Relaxed point defects in Hf5Si4 (P41212)

Each is one defect in a periodic cell, named by the atoms that it adds and removes. Nearby atoms may have rearranged, and its site needn't be the most stable one. Unless it was free, the lattice is the bulk crystal's, which may come from another functional.

One interstitial Co atom (CoHf40Si32), relaxed in r2SCAN with the lattice free:
73
Lattice="7.0217 -7.0237 0.023 6.9866 0.0071 -12.8668 14.036 14.1243 -25.7071" pbc="T T T"
Hf 21.008 13.096 -36.98
Hf 24.495 9.588 -36.909
Hf 25.579 7.12 -34.902
Si 20.666 12.007 -34.544
Si 23.397 9.238 -34.366
Co 21 9.872 -33.662
Si 24.174 5.721 -32.956
Si 19.714 10.291 -31.365
Si 22.483 6.081 -31.183
Hf 21.075 8.182 -30.577
Hf 17.569 11.653 -30.54
Si 23.087 2.609 -29.831
Si 18.946 6.782 -29.711
Hf 21.047 4.666 -29.335
Hf 18.77 9.405 -28.924
Si 18.54 5.038 -27.94
Hf 16.505 10.623 -27.352
Hf 20.017 7.129 -27.275
Si 15.05 12.708 -26.651
Si 17.872 8.517 -26.508
Hf 19.972 3.595 -26.141
Hf 15.231 8.319 -25.73
Hf 17.519 6.032 -25.279
Si 15.463 11 -24.934
Si 19.529 1.036 -24.809
Hf 17.481 2.534 -24.091
Hf 13.985 6.046 -24.125
Si 18.914 4.623 -23.437
Si 16.112 7.43 -23.301
Hf 13.995 9.569 -23.191
Hf 16.262 4.799 -22.492
Hf 18.52 0.004 -22.103
Si 13.635 4.944 -21.683
Si 16.436 2.117 -21.581
Hf 14.973 7.118 -20.855
Hf 11.472 10.571 -20.928
Si 12.703 8.282 -20.099
Si 17.218 -1.318 -20.048
Hf 15.096 3.561 -19.688
Hf 12.821 5.804 -19.24
Hf 10.42 8.153 -18.783
Si 12.624 3.211 -18.451
Si 15.495 -0.892 -18.248
Hf 14.008 1.107 -17.675
Hf 10.564 4.641 -17.579
Si 16.143 -4.51 -16.919
Si 11.907 -0.31 -16.89
Hf 14.046 -2.41 -16.496
Hf 11.755 2.332 -16.036
Hf 9.467 7.107 -15.609
Si 14.385 2.179 -15.231
Hf 12.993 0.038 -14.454
Hf 9.485 3.552 -14.458
Si 8.03 5.64 -13.782
Si 10.83 1.414 -13.665
Hf 12.934 -3.466 -13.273
Hf 8.2 1.256 -12.853
Hf 10.499 -1.052 -12.418
Si 8.371 3.888 -12.029
Si 12.559 -5.973 -11.913
Si 11.925 -2.478 -10.559
Si 9.077 0.369 -10.455
Hf 6.952 2.453 -10.052
Hf 9.259 -2.27 -9.604
Hf 8.049 0.008 -7.978
Hf 4.497 3.531 -8.036
Si 5.972 1.448 -7.352
Hf 8.48 -3.343 -6.508
Hf 5.811 -1.226 -6.427
Hf 3.498 1.072 -5.964
Hf 2.447 0.004 -2.781
Si 7.369 -4.879 -2.372
Si 4.54 -2.056 -2.286
